Relaxed structures: P-62m Pd2Si(10-10) on F-43m YNiSb(110)

4 cells of Pd2Si(10-10) on 3 of YNiSb(110), with [1-210] along [001]; the film is strained by −2.4% and −4.1% in the plane and +4.6% along its normal. The learned potential PET-MAD placed the film on the substrate, for up to three pairs of terminations. DFT then relaxed up to 6 Å on each side of the interface, with the rest of the substrate held and the rest of the film rigid, and the same atoms of each slab alone.

The strained slab of P-62m Pd2Si(10-10) alone (72 Pd and 36 Si atoms), relaxed in r2SCAN+rVV10:
108
Lattice="0 6.312 0 -13.3898 0 0 0 0 30.24" pbc="T T F"
Pd -12.82 6.043 7.126
Pd -9.472 6.043 7.126
Pd -6.125 6.044 7.126
Pd -2.778 6.044 7.126
Si -11.146 4.382 7.215
Si -7.798 4.382 7.207
Si -4.451 4.382 7.214
Si -1.104 4.382 7.207
Pd -11.146 1.966 7.492
Pd -7.798 1.966 7.485
Pd -4.452 1.967 7.491
Pd -1.105 1.966 7.484
Pd -12.823 3.697 8.797
Pd -9.469 3.698 8.797
Pd -6.128 3.698 8.797
Pd -2.775 3.697 8.797
Si -12.822 1.299 9.111
Si -9.471 1.299 9.111
Si -6.126 1.299 9.112
Si -2.776 1.299 9.111
Pd -11.146 5.802 9.452
Pd -7.799 5.806 9.453
Pd -4.451 5.802 9.453
Pd -1.104 5.806 9.453
Pd -11.146 2.704 10.781
Pd -7.799 2.696 10.781
Pd -4.451 2.702 10.781
Pd -1.104 2.697 10.781
Si -12.822 4.531 11.097
Si -9.469 4.531 11.097
Si -6.126 4.531 11.098
Si -2.775 4.531 11.097
Pd -12.818 0.557 11.446
Pd -9.474 0.556 11.447
Pd -6.123 0.556 11.447
Pd -2.779 0.556 11.447
Si -11.146 1.367 13.032
Si -7.799 1.367 13.032
Si -4.451 1.367 13.032
Si -1.104 1.367 13.032
Pd -12.82 3.06 13.031
Pd -9.473 3.06 13.031
Pd -6.125 3.06 13.031
Pd -2.778 3.06 13.031
Pd -11.147 5.244 13.032
Pd -7.799 5.244 13.032
Pd -4.452 5.244 13.032
Pd -1.104 5.244 13.032
Pd -12.82 0.554 14.614
Pd -9.472 0.554 14.614
Pd -6.125 0.554 14.614
Pd -2.777 0.554 14.614
Si -12.82 4.527 14.985
Si -9.472 4.527 14.985
Si -6.125 4.527 14.985
Si -2.777 4.527 14.985
Pd -11.146 2.677 15.312
Pd -7.798 2.677 15.312
Pd -4.451 2.677 15.312
Pd -1.103 2.677 15.312
Pd -11.146 5.832 16.607
Pd -7.799 5.832 16.607
Pd -4.451 5.832 16.607
Pd -1.104 5.832 16.607
Si -12.819 1.37 16.934
Si -9.472 1.37 16.934
Si -6.125 1.37 16.934
Si -2.777 1.37 16.934
Pd -12.82 3.709 17.305
Pd -9.472 3.709 17.305
Pd -6.125 3.709 17.305
Pd -2.777 3.709 17.305
Pd -11.147 2.062 18.848
Pd -7.799 2.062 18.848
Pd -4.452 2.062 18.848
Pd -1.104 2.062 18.848
Si -11.146 4.523 18.849
Si -7.799 4.523 18.849
Si -4.451 4.523 18.849
Si -1.104 4.523 18.849
Pd -12.82 6.214 18.891
Pd -9.472 6.214 18.891
Pd -6.125 6.214 18.891
Pd -2.777 6.214 18.891
Pd -12.82 3.684 20.391
Pd -9.473 3.684 20.391
Pd -6.126 3.684 20.391
Pd -2.778 3.684 20.391
Si -12.812 1.364 20.87
Si -9.465 1.364 20.87
Si -6.118 1.364 20.87
Si -2.77 1.364 20.87
Pd -11.145 5.803 21.134
Pd -7.798 5.803 21.134
Pd -4.45 5.803 21.134
Pd -1.103 5.803 21.134
Pd -11.146 2.852 22.46
Pd -7.799 2.852 22.46
Pd -4.451 2.852 22.46
Pd -1.104 2.852 22.46
Si -12.818 4.614 22.661
Si -9.471 4.614 22.661
Si -6.123 4.614 22.661
Si -2.776 4.614 22.661
Pd -12.822 0.627 23.089
Pd -9.475 0.627 23.089
Pd -6.127 0.627 23.089
Pd -2.78 0.627 23.089
